Relaxed structures from a DFT study of the gas-phase oxidative addition Ni(PF3)3 + SiH4 → NiH(SiH3)(PF3)3

They can include metastable forms and fragments. Learned potentials proposed many of the starting structures.

A free molecule (9 F, 4 H, 1 Ni, 3 P and 1 Si atoms, triplet), relaxed in ωB97X-D3(BJ):
18
pbc="F F F"
Ni 0.457 -0.139 -0.401
F 0.918 -0.757 2.707
P 1.368 0.191 1.556
F 2.913 0.128 1.799
F 1.09 1.567 2.23
F 0.863 -3.132 -1.459
P 0.031 -2.312 -0.423
F -1.397 -2.616 -0.963
F 0.04 -3.353 0.755
F 0.737 3.275 -0.692
P 0.475 1.866 -1.338
F -0.888 2.194 -2.016
F 1.405 2.01 -2.584
H 0.019 -0.424 -1.904
Si -1.642 0.299 0.528
H -1.747 1.7 1.028
H -2.69 0.098 -0.504
H -1.95 -0.596 1.681
